Relaxed point defects in CsAlSi4Te10 (I-4)

Each is one defect in a periodic cell, named by the atoms that it adds and removes. Nearby atoms may have rearranged, and its site needn't be the most stable one. Unless it was free, the lattice is the bulk crystal's, which may come from another functional.

B in place of one Si atom (Al3BCs3Si11Te30, charge -1), loosely relaxed in r2SCAN:
48
Lattice="9.5371 0 0 0 9.5371 0 4.7686 4.7686 24.5609" pbc="T T T"
Te 8.488 6.775 0.005
Te 6.741 1.065 0.056
Te 1.149 2.636 0.105
Te 2.72 8.682 0.088
Cs 4.542 4.902 0.295
B 1.756 0.793 1.314
Si 7.883 8.795 1.42
Te 3.414 1.746 2.56
Te 9.737 9.698 2.83
Te 6.198 7.607 2.87
Al 4.672 9.469 3.91
Te 4.619 4.698 5.123
Te 2.812 8.182 5.293
Te 6.51 1.189 5.352
Si 5.472 2.974 6.727
Si 3.949 6.498 6.736
Cs 9.496 9.561 7.739
Te 7.51 3.687 8.057
Te 5.812 7.537 8.105
Te 3.659 1.952 8.165
Te 1.967 5.849 8.177
Si 2.983 3.976 9.52
Si 6.514 5.525 9.473
Te 10.759 2.873 10.914
Te 8.293 6.62 10.857
Te 4.777 4.743 11.113
Al 9.528 4.764 12.257
Te 9.544 9.529 13.422
Te 11.427 5.984 13.617
Te 7.662 3.546 13.661
Si 10.334 7.748 15.011
Si 8.785 11.313 15.025
Te 8.483 6.759 16.413
Te 12.359 8.452 16.36
Te 6.788 10.61 16.411
Te 10.65 12.296 16.417
Cs 4.789 4.784 16.747
Si 7.798 8.761 17.808
Si 11.364 10.286 17.791
Te 6.06 7.66 19.221
Te 13.124 11.388 19.174
Te 9.602 9.494 19.387
Al 4.855 9.557 20.618
Te 4.696 4.787 21.616
Te 6.747 10.885 21.83
Te 12.487 8.371 21.943
Si 5.594 12.612 23.247
Si 13.557 6.547 23.297

B in place of one Si atom (Al3BCs3Si11Te30, charge +1), relaxed in r2SCAN:
48
Lattice="9.5371 0 0 0 9.5371 0 4.7686 4.7686 24.5609" pbc="T T T"
Te 8.623 6.757 0.107
Te 0.758 2.372 0.493
Cs 4.834 5.043 0.487
B 2.144 0.595 1.217
Si 7.786 8.783 1.332
Te 3.688 1.63 2.437
Te 9.747 0.54 2.53
Te 6.496 7.622 3.121
Al 4.843 9.477 4.104
Te 4.624 4.843 5.099
Te 6.663 1.365 5.328
Te 2.82 8.403 5.351
Si 5.519 3.114 6.708
Si 3.865 6.594 6.744
Te 7.534 3.871 8.021
Te 3.69 2.052 8.079
Te 1.871 5.858 8.097
Te 5.692 7.629 8.146
Cs 9.343 9.635 8.426
Si 2.948 4.031 9.479
Si 6.471 5.624 9.495
Te 10.752 2.907 10.886
Te 8.217 6.687 10.932
Te 4.721 4.793 11.079
Al 9.499 4.785 12.244
Te 9.526 9.574 13.392
Te 11.412 6.044 13.528
Te 7.65 3.542 13.641
Si 10.326 7.78 14.956
Si 8.754 11.312 15.024
Cs 4.703 4.765 16.276
Te 8.508 6.713 16.344
Te 12.351 8.491 16.304
Te 6.769 10.56 16.407
Te 10.58 12.312 16.461
Si 7.812 8.696 17.744
Si 11.332 10.275 17.76
Te 6.055 7.558 19.135
Te 13.099 11.355 19.186
Te 9.602 9.405 19.359
Al 4.859 9.466 20.448
Te 4.847 4.733 21.569
Te 6.746 10.685 21.863
Te 12.536 8.376 22.021
Si 13.384 6.35 23.165
Si 5.648 12.492 23.173
Te 11.333 5.706 24.488
Te 7.647 13.323 24.474

B in place of one Si atom (Al3BCs3Si11Te30, atomic moments summing to 0.6 μB), relaxed in r2SCAN:
48
Lattice="9.5371 0 0 0 9.5371 0 4.7686 4.7686 24.5609" pbc="T T T"
Te 8.613 6.749 0.094
Te 1.025 2.519 0.253
Cs 4.776 4.984 0.36
B 1.982 0.67 1.22
Si 7.885 8.796 1.379
Te 3.602 1.683 2.441
Te 9.812 9.876 2.677
Te 6.387 7.63 3.021
Al 4.792 9.497 4.003
Te 4.606 4.817 5.117
Te 6.614 1.321 5.335
Te 2.832 8.384 5.368
Si 5.491 3.077 6.704
Si 3.887 6.589 6.748
Te 7.502 3.83 8.041
Te 3.662 2.037 8.102
Te 1.9 5.884 8.142
Te 5.718 7.609 8.162
Cs 9.356 9.626 8.241
Si 2.939 4.022 9.493
Si 6.478 5.605 9.51
Te 10.721 2.898 10.877
Te 8.232 6.688 10.927
Te 4.727 4.763 11.094
Al 9.502 4.787 12.241
Te 9.544 9.574 13.381
Te 11.409 6.039 13.543
Te 7.662 3.55 13.656
Si 10.317 7.779 14.963
Si 8.762 11.305 15.023
Te 8.476 6.735 16.337
Te 12.344 8.462 16.316
Cs 4.7 4.754 16.427
Te 6.763 10.579 16.396
Te 10.589 12.306 16.454
Si 7.792 8.716 17.754
Si 11.339 10.268 17.764
Te 6.046 7.58 19.143
Te 13.107 11.351 19.165
Te 9.596 9.419 19.354
Al 4.845 9.477 20.514
Te 4.788 4.721 21.593
Te 12.507 8.316 21.946
Te 6.738 10.719 21.856
Si 13.517 6.43 23.236
Si 5.662 12.524 23.208
Te 7.624 13.362 24.533
Te 11.459 5.757 24.552
